Relaxed structures from a DFT study of the etch step (*O)SiF3 + HF(g) + H2O(g) → *OH + H2O(g) + SiF4(g) (HF breaking the last Si-O back bond, with H2O as the proton's relay; once the site has reacted with 1 HF) on amorphous SiO2 with 4.1 OH per nm²

They can include metastable forms and reference structures, such as a clean host or a free molecule. Learned potentials proposed many of the starting structures, and made any amorphous part.

A slab (F3H11O58Si29), relaxed in r2SCAN+rVV10 with the first 34 atoms held:
101
Lattice="12.0481 0 0 -0.1842 12.0409 0 0 0 27.5" pbc="T T F"
H 6.495 8.504 6
H 1.397 2.37 6.221
H 5.891 4.253 6.189
H 11.44 11.547 6.235
O 0.269 11.591 6.618
O 0.771 2.226 6.933
O 8.161 3.645 7.092
H 10.633 4.226 7.212
Si 6.606 3.958 7.436
Si 6.571 8.685 7.449
Si 0.771 0.764 7.654
O 7.192 10.182 7.743
H 2.94 4.14 7.884
Si 9.444 3.98 8.027
O 5.941 2.668 8.148
O 7.549 7.546 8.092
O 5.076 8.57 8.086
O 2.237 0.405 8.21
O 6.488 5.182 8.481
O 9.145 0.083 8.704
O 11.695 0.874 8.784
O 9.067 5.368 8.81
O 3.884 10.753 8.875
O 9.703 2.679 8.951
Si 7.654 6.183 8.968
Si 7.948 10.878 9
Si 3.326 0.06 9.347
Si 10.2 1.178 9.301
Si 4.285 9.267 9.312
O 8.806 9.659 9.647
O 2.968 8.441 9.835
O 6.863 11.426 10.101
O 5.329 9.28 10.562
O 2.308 11.819 10.685
Si 3.02 4.292 9.33
O 3.014 5.887 9.474
O 4.471 1.163 9.659
Si 5.364 2.511 9.659
O 4.389 3.744 9.992
O 1.811 3.576 10.141
O 7.293 6.461 10.506
Si 2.844 7.025 10.575
O 6.557 2.613 10.763
O 10.354 1.115 10.902
Si 9.161 9.466 11.228
O 1.386 6.792 11.265
O 11.738 3.301 11.549
O 10.634 10.008 11.539
O 4.113 7.044 11.596
Si 1.309 3.308 11.661
O 8.995 7.945 11.724
Si 7.091 11.508 11.715
O 9.056 3.213 11.777
Si 10.471 2.375 11.919
Si 4.983 8.393 11.926
O 7.994 0.872 12.034
Si 7.62 2.438 11.969
Si 7.665 7.042 11.963
Si 1.985 0.273 12.134
O 8.102 10.321 12.104
O 1.937 1.909 12.215
O 0.307 11.782 12.351
O 6.408 7.915 12.533
O 1.734 4.577 12.616
H 8.553 5.15 12.748
Si 1.176 6.111 12.726
O 5.841 11.43 12.741
Si 11.377 10.609 12.843
O 4.047 9.27 12.901
O 7.968 5.866 13.027
O 2.729 11.602 13.25
O 10.731 1.854 13.408
O 7.101 2.847 13.441
O 11.731 6.064 13.391
O 0.164 9.351 13.435
O 1.932 7.189 13.697
O 10.325 11.29 13.882
Si 3.381 10.297 13.968
Si 1.141 8.468 14.378
Si 5.925 11.455 14.404
Si 10.267 0.745 14.502
H 7.538 9.879 14.465
F 8.332 8.134 14.692
Si 7.373 2.02 14.838
O 8.749 1.163 14.854
O 2.294 9.483 14.871
O 7.199 10.64 14.942
O 4.538 10.826 14.943
O 6.189 0.924 14.958
Si 11.549 6.272 15.017
O 9.971 6.223 15.339
O 0.159 7.714 15.446
Si 8.659 7.013 15.747
O 11.21 0.798 15.812
O 0.149 5.045 15.846
H 7.156 3.983 15.886
F 7.435 6.04 15.879
O 7.375 3.064 16.06
H 1.075 5.077 16.087
H 11.11 1.542 16.409
F 8.829 7.724 17.128

A slab (F4H14O59Si29), relaxed in r2SCAN+rVV10 with the first 34 atoms held:
106
Lattice="12.0481 0 0 -0.1842 12.0409 0 0 0 27.5" pbc="T T F"
H 6.495 8.504 6
H 1.397 2.37 6.221
H 5.891 4.253 6.189
H 11.44 11.547 6.235
O 0.269 11.591 6.618
O 0.771 2.226 6.933
O 8.161 3.645 7.092
H 10.633 4.226 7.212
Si 6.606 3.958 7.436
Si 6.571 8.685 7.449
Si 0.771 0.764 7.654
O 7.192 10.182 7.743
H 2.94 4.14 7.884
Si 9.444 3.98 8.027
O 5.941 2.668 8.148
O 7.549 7.546 8.092
O 5.076 8.57 8.086
O 2.237 0.405 8.21
O 6.488 5.182 8.481
O 9.145 0.083 8.704
O 11.695 0.874 8.784
O 9.067 5.368 8.81
O 3.884 10.753 8.875
O 9.703 2.679 8.951
Si 7.654 6.183 8.968
Si 7.948 10.878 9
Si 3.326 0.06 9.347
Si 10.2 1.178 9.301
Si 4.285 9.267 9.312
O 8.806 9.659 9.647
O 2.968 8.441 9.835
O 6.863 11.426 10.101
O 5.329 9.28 10.562
O 2.308 11.819 10.685
Si 3.011 4.294 9.33
O 3.006 5.889 9.464
O 4.471 1.164 9.661
Si 5.36 2.516 9.66
O 4.382 3.746 9.99
O 1.804 3.579 10.145
O 7.297 6.477 10.504
Si 2.842 7.022 10.573
O 6.549 2.632 10.772
O 10.337 1.103 10.904
Si 9.167 9.466 11.228
O 1.392 6.789 11.269
O 10.647 10.004 11.526
O 11.737 3.279 11.559
O 4.123 7.033 11.58
Si 1.309 3.312 11.668
Si 7.09 11.498 11.714
O 9.056 3.203 11.791
O 8.987 7.953 11.75
Si 10.467 2.36 11.923
Si 4.971 8.391 11.918
Si 7.609 2.45 11.978
Si 7.648 7.053 11.969
Si 1.994 0.28 12.133
O 7.952 0.878 12.057
O 8.136 10.348 12.1
O 1.948 1.913 12.218
O 0.31 11.796 12.349
O 6.398 7.937 12.533
O 1.719 4.579 12.622
Si 1.179 6.118 12.739
O 5.835 11.369 12.728
H 8.571 5.213 12.82
Si 11.405 10.594 12.822
O 4.004 9.261 12.873
O 7.903 5.873 13.039
O 2.73 11.61 13.262
O 10.723 1.822 13.413
O 11.723 6.112 13.368
O 0.214 9.348 13.389
O 7.11 2.865 13.464
O 1.954 7.191 13.697
O 10.379 11.262 13.91
Si 3.368 10.282 13.957
Si 1.155 8.458 14.372
Si 5.921 11.398 14.388
Si 10.24 0.715 14.489
O 8.722 1.115 14.838
Si 7.341 1.967 14.813
H 7.317 9.688 14.82
O 6.157 0.884 14.896
O 2.284 9.494 14.881
O 7.218 10.637 14.944
O 4.545 10.762 14.935
Si 11.428 6.368 14.97
O 9.836 6.618 15.134
F 7.619 7.921 15.193
O 0.148 7.75 15.427
O 11.92 5.083 15.781
O 11.019 0.913 15.909
H 7.252 3.87 16.035
Si 8.538 6.909 15.981
H 11.866 0.487 16.051
O 7.319 2.913 16.122
F 7.648 5.631 16.208
H 11.42 4.897 16.602
H 10.112 1.936 17.229
H 8.672 2.507 17.297
F 8.836 7.555 17.369
F 10.171 4.814 17.688
O 9.528 2.499 17.766
H 9.923 3.832 17.755

A slab (F4H14O59Si29), relaxed in r2SCAN+rVV10 with the first 34 atoms held:
106
Lattice="12.0481 0 0 -0.1842 12.0409 0 0 0 27.5" pbc="T T F"
H 6.495 8.504 6
H 1.397 2.37 6.221
H 5.891 4.253 6.189
H 11.44 11.547 6.235
O 0.269 11.591 6.618
O 0.771 2.226 6.933
O 8.161 3.645 7.092
H 10.633 4.226 7.212
Si 6.606 3.958 7.436
Si 6.571 8.685 7.449
Si 0.771 0.764 7.654
O 7.192 10.182 7.743
H 2.94 4.14 7.884
Si 9.444 3.98 8.027
O 5.941 2.668 8.148
O 7.549 7.546 8.092
O 5.076 8.57 8.086
O 2.237 0.405 8.21
O 6.488 5.182 8.481
O 9.145 0.083 8.704
O 11.695 0.874 8.784
O 9.067 5.368 8.81
O 3.884 10.753 8.875
O 9.703 2.679 8.951
Si 7.654 6.183 8.968
Si 7.948 10.878 9
Si 3.326 0.06 9.347
Si 10.2 1.178 9.301
Si 4.285 9.267 9.312
O 8.806 9.659 9.647
O 2.968 8.441 9.835
O 6.863 11.426 10.101
O 5.329 9.28 10.562
O 2.308 11.819 10.685
Si 3.027 4.294 9.331
O 3.029 5.889 9.469
O 4.472 1.162 9.658
Si 5.366 2.508 9.659
O 4.394 3.743 9.994
O 1.817 3.587 10.148
O 7.29 6.459 10.505
Si 2.845 7.024 10.571
O 6.563 2.608 10.759
O 10.358 1.113 10.902
Si 9.158 9.461 11.23
O 1.383 6.778 11.251
O 11.74 3.302 11.542
O 10.634 9.995 11.54
O 4.105 7.049 11.602
Si 1.309 3.309 11.663
O 8.99 7.94 11.729
Si 7.093 11.508 11.716
O 9.064 3.211 11.773
Si 10.479 2.369 11.922
Si 4.98 8.396 11.927
O 8.003 0.868 12.035
Si 7.63 2.433 11.96
Si 7.658 7.039 11.963
Si 1.982 0.272 12.134
O 8.093 10.313 12.103
O 1.935 1.909 12.215
O 0.307 11.773 12.346
O 6.401 7.911 12.53
O 1.726 4.577 12.63
Si 1.175 6.116 12.719
O 5.841 11.448 12.744
H 8.539 5.147 12.754
Si 11.365 10.612 12.845
O 4.054 9.279 12.906
O 7.95 5.861 13.029
O 2.729 11.605 13.25
O 10.744 1.857 13.41
O 7.113 2.845 13.433
O 11.729 6.064 13.387
O 0.147 9.355 13.457
O 1.928 7.201 13.68
O 10.299 11.305 13.853
Si 3.384 10.305 13.972
Si 1.141 8.471 14.38
Si 5.924 11.478 14.408
Si 10.306 0.755 14.528
H 7.522 9.891 14.515
F 8.185 8.157 14.703
Si 7.405 2.019 14.822
O 8.783 1.189 14.892
O 2.299 9.482 14.869
O 7.209 10.689 14.949
O 4.539 10.846 14.944
O 6.2 0.952 14.962
Si 11.492 6.301 14.997
O 9.911 6.33 15.29
O 0.173 7.693 15.447
O 11.289 0.829 15.778
Si 8.587 7.064 15.761
H 6.966 3.945 15.88
H 0.837 4.732 15.906
O -0.077 5.019 15.87
F 7.406 6.046 15.925
O 7.444 3.121 16.018
H 11.017 1.07 16.689
H 9.008 3.606 16.845
H 10.478 4.158 16.795
F 8.781 7.79 17.127
O 9.793 3.809 17.385
H 10.267 2.529 17.922
F 10.6 1.63 18.159

A slab (F4H14O59Si29), relaxed in r2SCAN+rVV10 with the first 34 atoms held:
106
Lattice="12.0481 0 0 -0.1842 12.0409 0 0 0 27.5" pbc="T T F"
H 6.495 8.504 6
H 1.397 2.37 6.221
H 5.891 4.253 6.189
H 11.44 11.547 6.235
O 0.269 11.591 6.618
O 0.771 2.226 6.933
O 8.161 3.645 7.092
H 10.633 4.226 7.212
Si 6.606 3.958 7.436
Si 6.571 8.685 7.449
Si 0.771 0.764 7.654
O 7.192 10.182 7.743
H 2.94 4.14 7.884
Si 9.444 3.98 8.027
O 5.941 2.668 8.148
O 7.549 7.546 8.092
O 5.076 8.57 8.086
O 2.237 0.405 8.21
O 6.488 5.182 8.481
O 9.145 0.083 8.704
O 11.695 0.874 8.784
O 9.067 5.368 8.81
O 3.884 10.753 8.875
O 9.703 2.679 8.951
Si 7.654 6.183 8.968
Si 7.948 10.878 9
Si 3.326 0.06 9.347
Si 10.2 1.178 9.301
Si 4.285 9.267 9.312
O 8.806 9.659 9.647
O 2.968 8.441 9.835
O 6.863 11.426 10.101
O 5.329 9.28 10.562
O 2.308 11.819 10.685
Si 3.012 4.297 9.332
O 3.004 5.891 9.478
O 4.471 1.164 9.66
Si 5.359 2.515 9.658
O 4.382 3.746 9.99
O 1.803 3.587 10.149
O 7.296 6.474 10.504
Si 2.839 7.027 10.582
O 6.553 2.63 10.764
O 10.349 1.108 10.903
Si 9.169 9.461 11.227
O 1.389 6.795 11.286
O 10.653 9.988 11.513
O 11.735 3.292 11.563
O 4.113 7.045 11.597
Si 1.307 3.316 11.67
Si 7.098 11.502 11.715
O 9.062 3.207 11.79
O 8.988 7.947 11.751
Si 10.473 2.359 11.929
Si 4.976 8.397 11.924
O 7.98 0.877 12.031
Si 7.619 2.443 11.963
Si 7.651 7.046 11.969
Si 1.992 0.284 12.132
O 8.128 10.336 12.098
O 1.946 1.918 12.214
O 0.311 11.793 12.331
O 6.401 7.93 12.534
O 1.715 4.581 12.633
O 5.852 11.411 12.746
H 8.542 5.173 12.773
Si 1.179 6.12 12.753
Si 11.407 10.593 12.808
O 4.031 9.279 12.888
O 7.912 5.858 13.03
O 2.737 11.62 13.253
O 10.734 1.831 13.419
O 7.106 2.842 13.447
O 11.72 6.099 13.397
O 0.227 9.348 13.373
O 1.945 7.192 13.718
O 10.356 11.251 13.861
Si 3.382 10.308 13.962
Si 1.168 8.486 14.373
Si 5.932 11.429 14.407
Si 10.29 0.692 14.497
O 8.756 1.102 14.822
Si 7.396 1.964 14.8
H 7.314 9.699 14.774
O 6.19 0.909 14.945
O 2.306 9.505 14.88
O 4.548 10.806 14.943
Si 11.435 6.425 14.979
O 7.216 10.638 14.955
F 7.6 7.892 15.142
O 9.846 6.628 15.172
O 0.153 7.793 15.44
O 11.184 0.758 15.832
O 11.952 5.141 15.824
H 7.085 3.857 16.007
Si 8.575 7.028 16.027
O 7.507 2.994 16.054
H 10.59 3.645 16.115
H 10.956 1.455 16.462
F 7.761 5.754 16.462
H 9.178 3.152 16.596
H 11.895 5.268 16.784
O 10.117 3.249 16.867
F 8.917 7.873 17.289
H 10.216 4.511 17.759
F 10.425 5.404 18.076

A slab (F4H14O59Si29), relaxed in r2SCAN+rVV10 with the first 34 atoms held:
106
Lattice="12.0481 0 0 -0.1842 12.0409 0 0 0 27.5" pbc="T T F"
H 6.495 8.504 6
H 1.397 2.37 6.221
H 5.891 4.253 6.189
H 11.44 11.547 6.235
O 0.269 11.591 6.618
O 0.771 2.226 6.933
O 8.161 3.645 7.092
H 10.633 4.226 7.212
Si 6.606 3.958 7.436
Si 6.571 8.685 7.449
Si 0.771 0.764 7.654
O 7.192 10.182 7.743
H 2.94 4.14 7.884
Si 9.444 3.98 8.027
O 5.941 2.668 8.148
O 7.549 7.546 8.092
O 5.076 8.57 8.086
O 2.237 0.405 8.21
O 6.488 5.182 8.481
O 9.145 0.083 8.704
O 11.695 0.874 8.784
O 9.067 5.368 8.81
O 3.884 10.753 8.875
O 9.703 2.679 8.951
Si 7.654 6.183 8.968
Si 7.948 10.878 9
Si 3.326 0.06 9.347
Si 10.2 1.178 9.301
Si 4.285 9.267 9.312
O 8.806 9.659 9.647
O 2.968 8.441 9.835
O 6.863 11.426 10.101
O 5.329 9.28 10.562
O 2.308 11.819 10.685
Si 3.027 4.301 9.329
O 3.029 5.896 9.46
O 4.467 1.165 9.66
Si 5.36 2.511 9.654
O 4.391 3.746 9.992
O 1.82 3.601 10.157
O 7.29 6.482 10.495
Si 2.843 7.024 10.57
O 6.559 2.612 10.751
O 10.36 1.113 10.903
O 1.38 6.774 11.244
Si 9.159 9.447 11.232
O 11.729 3.315 11.522
O 10.638 9.984 11.549
O 4.102 7.044 11.599
Si 1.299 3.32 11.664
O 8.99 7.931 11.741
Si 7.101 11.498 11.719
O 9.057 3.21 11.778
Si 7.621 2.43 11.948
Si 10.475 2.382 11.903
Si 4.984 8.387 11.923
O 8.005 0.87 12.022
Si 7.657 7.024 11.976
Si 1.987 0.274 12.134
O 8.117 10.323 12.099
O 1.916 1.912 12.215
O 0.315 11.764 12.352
O 6.397 7.902 12.522
O 1.68 4.582 12.651
H 8.562 5.129 12.672
Si 1.155 6.134 12.719
Si 11.388 10.586 12.844
O 5.87 11.435 12.771
O 4.05 9.283 12.89
O 7.926 5.789 12.971
O 2.739 11.617 13.256
O 10.764 1.876 13.399
O 7.088 2.822 13.423
O 11.701 6.144 13.364
O 0.173 9.34 13.458
O 1.95 7.197 13.669
O 10.353 11.29 13.897
Si 3.399 10.305 13.962
Si 1.174 8.459 14.383
Si 5.961 11.421 14.436
Si 10.312 0.758 14.477
O 8.788 1.161 14.841
Si 7.404 1.987 14.79
Si 11.353 6.433 14.95
F 7.787 7.979 14.884
O 2.314 9.491 14.87
H 7.377 9.676 14.892
O 4.552 10.822 14.949
O 6.23 0.909 14.987
O 7.234 10.633 14.985
O 9.811 6.705 15.158
O 0.223 7.692 15.464
O 11.253 1.01 15.773
H 7.105 3.98 15.822
H 0.554 4.719 15.771
O 11.704 5.058 15.796
O 7.506 3.111 15.981
F 7.339 5.988 16.079
Si 8.512 7.101 16.082
H 11.291 0.335 16.453
H 10.484 4.025 16.504
H 8.927 3.484 16.64
O 9.711 3.905 17.112
F 8.53 8.365 17.052
H 9.44 4.912 17.334
F 9.204 6.207 17.455

A slab (H12O58Si28), relaxed in r2SCAN+rVV10 with the first 34 atoms held:
98
Lattice="12.0481 0 0 -0.1842 12.0409 0 0 0 27.5" pbc="T T F"
H 6.495 8.504 6
H 1.397 2.37 6.221
H 5.891 4.253 6.189
H 11.44 11.547 6.235
O 0.269 11.591 6.618
O 0.771 2.226 6.933
O 8.161 3.645 7.092
H 10.633 4.226 7.212
Si 6.606 3.958 7.436
Si 6.571 8.685 7.449
Si 0.771 0.764 7.654
O 7.192 10.182 7.743
H 2.94 4.14 7.884
Si 9.444 3.98 8.027
O 5.941 2.668 8.148
O 7.549 7.546 8.092
O 5.076 8.57 8.086
O 2.237 0.405 8.21
O 6.488 5.182 8.481
O 9.145 0.083 8.704
O 11.695 0.874 8.784
O 9.067 5.368 8.81
O 3.884 10.753 8.875
O 9.703 2.679 8.951
Si 7.654 6.183 8.968
Si 7.948 10.878 9
Si 3.326 0.06 9.347
Si 10.2 1.178 9.301
Si 4.285 9.267 9.312
O 8.806 9.659 9.647
O 2.968 8.441 9.835
O 6.863 11.426 10.101
O 5.329 9.28 10.562
O 2.308 11.819 10.685
Si 3.019 4.304 9.333
O 3.028 5.898 9.475
O 4.472 1.162 9.658
Si 5.36 2.513 9.661
O 4.387 3.746 9.99
O 1.809 3.608 10.158
O 7.288 6.443 10.51
Si 2.845 7.028 10.586
O 6.54 2.614 10.786
O 10.34 1.112 10.902
Si 9.178 9.467 11.222
O 1.397 6.789 11.278
O 11.723 3.298 11.528
O 10.657 9.995 11.516
O 4.12 7.05 11.601
Si 1.293 3.328 11.671
O 8.986 7.948 11.711
Si 7.1 11.501 11.709
O 9.042 3.216 11.777
Si 10.46 2.378 11.909
Si 7.651 7.059 11.95
Si 4.977 8.405 11.931
O 7.994 0.866 12.033
Si 7.613 2.428 11.982
Si 1.988 0.289 12.132
O 8.138 10.339 12.108
O 1.937 1.926 12.21
O 0.299 11.813 12.33
O 6.408 7.931 12.53
O 1.666 4.587 12.652
H 8.488 5.139 12.739
O 5.858 11.402 12.737
Si 1.141 6.136 12.751
Si 11.416 10.597 12.81
O 4.033 9.286 12.894
O 7.969 5.897 13.042
O 11.667 6.17 13.325
O 2.722 11.614 13.258
O 10.722 1.855 13.399
O 0.255 9.367 13.358
O 7.136 2.805 13.48
O 1.933 7.188 13.716
O 10.352 11.255 13.865
Si 3.374 10.305 13.975
H 8.98 6.795 14.339
Si 1.159 8.477 14.377
H 7.913 10.263 14.386
Si 5.946 11.374 14.398
Si 10.324 0.716 14.48
Si 7.428 1.933 14.847
Si 11.139 6.647 14.818
O 9.68 7.325 14.752
O 8.791 1.056 14.862
O 2.303 9.492 14.891
O 7.117 10.397 14.908
O 4.541 10.815 14.949
O 6.241 0.846 14.953
O 0.108 7.798 15.408
O 11.189 5.295 15.719
O 11.301 0.778 15.763
O 7.486 2.955 16.094
H 6.908 3.719 16.071
H 11.332 1.587 16.275
H 10.803 5.346 16.596

A slab (H12O58Si28), relaxed in r2SCAN+rVV10 with the first 34 atoms held:
98
Lattice="12.0481 0 0 -0.1842 12.0409 0 0 0 27.5" pbc="T T F"
H 6.495 8.504 6
H 1.397 2.37 6.221
H 5.891 4.253 6.189
H 11.44 11.547 6.235
O 0.269 11.591 6.618
O 0.771 2.226 6.933
O 8.161 3.645 7.092
H 10.633 4.226 7.212
Si 6.606 3.958 7.436
Si 6.571 8.685 7.449
Si 0.771 0.764 7.654
O 7.192 10.182 7.743
H 2.94 4.14 7.884
Si 9.444 3.98 8.027
O 5.941 2.668 8.148
O 7.549 7.546 8.092
O 5.076 8.57 8.086
O 2.237 0.405 8.21
O 6.488 5.182 8.481
O 9.145 0.083 8.704
O 11.695 0.874 8.784
O 9.067 5.368 8.81
O 3.884 10.753 8.875
O 9.703 2.679 8.951
Si 7.654 6.183 8.968
Si 7.948 10.878 9
Si 3.326 0.06 9.347
Si 10.2 1.178 9.301
Si 4.285 9.267 9.312
O 8.806 9.659 9.647
O 2.968 8.441 9.835
O 6.863 11.426 10.101
O 5.329 9.28 10.562
O 2.308 11.819 10.685
Si 3.018 4.303 9.333
O 3.029 5.897 9.474
O 4.472 1.162 9.658
Si 5.36 2.512 9.661
O 4.387 3.746 9.99
O 1.809 3.606 10.157
O 7.287 6.445 10.509
Si 2.845 7.027 10.585
O 6.541 2.614 10.785
O 10.34 1.112 10.902
Si 9.177 9.467 11.222
O 1.397 6.789 11.276
O 11.723 3.297 11.53
O 10.657 9.994 11.516
O 4.12 7.05 11.601
Si 1.293 3.327 11.671
O 8.985 7.948 11.712
Si 7.099 11.502 11.709
O 9.042 3.216 11.778
Si 10.46 2.377 11.91
Si 7.65 7.059 11.949
Si 4.976 8.404 11.932
O 7.995 0.866 12.033
Si 7.614 2.428 11.98
Si 1.987 0.288 12.132
O 8.138 10.339 12.108
O 1.937 1.925 12.21
O 0.299 11.812 12.33
O 6.408 7.931 12.531
O 1.667 4.587 12.651
H 8.489 5.138 12.73
Si 1.141 6.136 12.749
O 5.858 11.404 12.737
Si 11.415 10.597 12.81
O 4.034 9.286 12.894
O 7.969 5.894 13.038
O 11.667 6.17 13.321
O 2.72 11.612 13.258
O 10.721 1.854 13.4
O 0.252 9.366 13.36
O 7.134 2.806 13.478
O 1.932 7.187 13.715
O 10.35 11.255 13.863
Si 3.373 10.304 13.975
H 8.981 6.777 14.333
Si 1.157 8.475 14.377
H 7.91 10.262 14.385
Si 5.944 11.377 14.399
Si 10.322 0.715 14.481
Si 7.427 1.935 14.847
Si 11.14 6.638 14.817
O 9.675 7.305 14.761
O 8.789 1.056 14.862
O 2.302 9.491 14.891
O 7.116 10.401 14.91
O 4.539 10.817 14.95
O 6.24 0.848 14.955
O 0.106 7.792 15.406
O 11.199 5.282 15.712
O 11.297 0.77 15.765
H 6.944 3.749 16.042
O 7.489 2.962 16.09
H 11.313 1.568 16.296
H 10.78 5.313 16.574

A slab (H12O58Si28), relaxed in r2SCAN+rVV10 with the first 34 atoms held:
98
Lattice="12.0481 0 0 -0.1842 12.0409 0 0 0 27.5" pbc="T T F"
H 6.495 8.504 6
H 1.397 2.37 6.221
H 5.891 4.253 6.189
H 11.44 11.547 6.236
O 0.269 11.59 6.618
O 0.771 2.226 6.933
O 8.161 3.645 7.092
H 10.634 4.226 7.212
Si 6.606 3.958 7.436
Si 6.571 8.685 7.449
Si 0.771 0.764 7.654
O 7.192 10.182 7.744
H 2.94 4.14 7.884
Si 9.444 3.98 8.027
O 5.941 2.668 8.148
O 7.549 7.546 8.092
O 5.076 8.57 8.086
O 2.237 0.405 8.21
O 6.488 5.182 8.481
O 9.145 0.083 8.704
O 11.695 0.874 8.784
O 9.067 5.368 8.81
O 3.884 10.753 8.875
O 9.703 2.679 8.951
Si 7.654 6.183 8.968
Si 7.948 10.878 9
Si 3.326 0.06 9.346
Si 10.2 1.178 9.301
Si 4.285 9.267 9.312
O 8.806 9.659 9.647
O 2.968 8.441 9.835
O 6.863 11.426 10.101
O 5.329 9.28 10.562
O 2.308 11.819 10.685
Si 3.018 4.303 9.332
O 3.027 5.897 9.474
O 4.472 1.162 9.658
Si 5.36 2.513 9.661
O 4.387 3.746 9.99
O 1.809 3.603 10.154
O 7.291 6.447 10.509
Si 2.845 7.027 10.585
O 6.54 2.615 10.785
O 10.341 1.114 10.902
Si 9.176 9.47 11.224
O 1.396 6.788 11.277
O 11.725 3.3 11.527
O 10.653 10.001 11.521
O 4.12 7.05 11.601
Si 1.295 3.326 11.668
O 8.987 7.951 11.718
Si 7.097 11.504 11.709
O 9.041 3.219 11.773
Si 10.46 2.382 11.907
Si 4.978 8.403 11.932
O 7.994 0.868 12.031
Si 7.613 2.43 11.98
Si 7.653 7.059 11.951
Si 1.988 0.287 12.132
O 8.135 10.341 12.108
O 1.936 1.924 12.21
O 0.3 11.811 12.335
O 6.409 7.929 12.531
O 1.676 4.585 12.646
H 8.485 5.13 12.721
Si 1.146 6.132 12.75
O 5.855 11.409 12.736
Si 11.412 10.599 12.817
O 4.035 9.284 12.896
O 7.974 5.89 13.035
O 11.675 6.153 13.331
O 2.722 11.611 13.257
O 10.72 1.861 13.397
O 0.243 9.364 13.368
O 7.135 2.808 13.477
O 1.932 7.188 13.714
O 10.351 11.262 13.872
Si 3.373 10.302 13.975
H 8.998 6.717 14.346
Si 1.154 8.473 14.38
H 7.911 10.277 14.382
Si 5.942 11.38 14.398
Si 10.324 0.725 14.482
Si 7.426 1.938 14.846
Si 11.161 6.607 14.836
O 9.682 7.238 14.798
O 8.788 1.061 14.861
O 2.3 9.489 14.89
O 7.116 10.406 14.906
O 4.539 10.816 14.949
O 6.237 0.852 14.952
O 0.11 7.784 15.412
O 11.268 5.253 15.731
O 11.302 0.801 15.763
O 7.488 2.963 16.09
H 6.913 3.73 16.066
H 11.36 1.632 16.237
H 10.883 5.287 16.609

A slab (H12O58Si28), relaxed in r2SCAN+rVV10 with the first 34 atoms held:
98
Lattice="12.0481 0 0 -0.1842 12.0409 0 0 0 27.5" pbc="T T F"
H 6.495 8.504 6
H 1.397 2.37 6.221
H 5.891 4.253 6.189
H 11.44 11.547 6.235
O 0.269 11.591 6.618
O 0.771 2.226 6.933
O 8.161 3.645 7.092
H 10.633 4.226 7.212
Si 6.606 3.958 7.436
Si 6.571 8.685 7.449
Si 0.771 0.764 7.654
O 7.192 10.182 7.743
H 2.94 4.14 7.884
Si 9.444 3.98 8.027
O 5.941 2.668 8.148
O 7.549 7.546 8.092
O 5.076 8.57 8.086
O 2.237 0.405 8.21
O 6.488 5.182 8.481
O 9.145 0.083 8.704
O 11.695 0.874 8.784
O 9.067 5.368 8.81
O 3.884 10.753 8.875
O 9.703 2.679 8.951
Si 7.654 6.183 8.968
Si 7.948 10.878 9
Si 3.326 0.06 9.347
Si 10.2 1.178 9.301
Si 4.285 9.267 9.312
O 8.806 9.659 9.647
O 2.968 8.441 9.835
O 6.863 11.426 10.101
O 5.329 9.28 10.562
O 2.308 11.819 10.685
Si 3.019 4.303 9.332
O 3.034 5.897 9.47
O 4.473 1.161 9.658
Si 5.361 2.512 9.661
O 4.386 3.744 9.99
O 1.808 3.608 10.156
O 7.29 6.448 10.509
Si 2.848 7.026 10.581
O 6.542 2.615 10.784
O 10.341 1.114 10.903
Si 9.174 9.467 11.223
O 1.399 6.79 11.268
O 11.723 3.298 11.529
O 10.652 10 11.513
O 4.122 7.048 11.598
Si 1.293 3.328 11.67
O 8.987 7.95 11.72
Si 7.096 11.503 11.709
O 9.042 3.215 11.785
Si 10.462 2.378 11.914
Si 4.977 8.402 11.931
O 7.996 0.865 12.026
Si 7.613 2.426 11.982
Si 7.652 7.057 11.952
Si 1.985 0.29 12.13
O 8.131 10.337 12.11
O 1.938 1.926 12.207
O 0.296 11.815 12.329
O 6.409 7.929 12.532
O 1.667 4.59 12.646
H 8.488 5.129 12.722
Si 1.14 6.138 12.74
O 5.854 11.409 12.737
Si 11.412 10.6 12.807
O 4.032 9.283 12.894
O 7.971 5.886 13.034
O 11.664 6.188 13.302
O 2.715 11.61 13.257
O 10.731 1.854 13.403
O 0.249 9.369 13.357
O 7.128 2.797 13.478
O 1.932 7.187 13.709
O 10.351 11.251 13.87
Si 3.368 10.301 13.972
H 7.874 10.233 14.335
H 8.988 6.704 14.364
Si 1.152 8.47 14.37
Si 5.937 11.378 14.399
Si 10.321 0.724 14.479
O 8.777 1.032 14.839
Si 7.425 1.926 14.847
Si 11.159 6.605 14.822
O 9.673 7.225 14.813
O 2.293 9.49 14.889
O 7.117 10.405 14.902
O 4.532 10.814 14.948
O 6.231 0.846 14.963
O 0.1 7.791 15.4
O 11.306 5.234 15.671
O 11.289 0.93 15.755
O 7.498 2.947 16.092
H 6.938 3.725 16.066
H 11.386 0.216 16.386
H 10.887 5.161 16.53
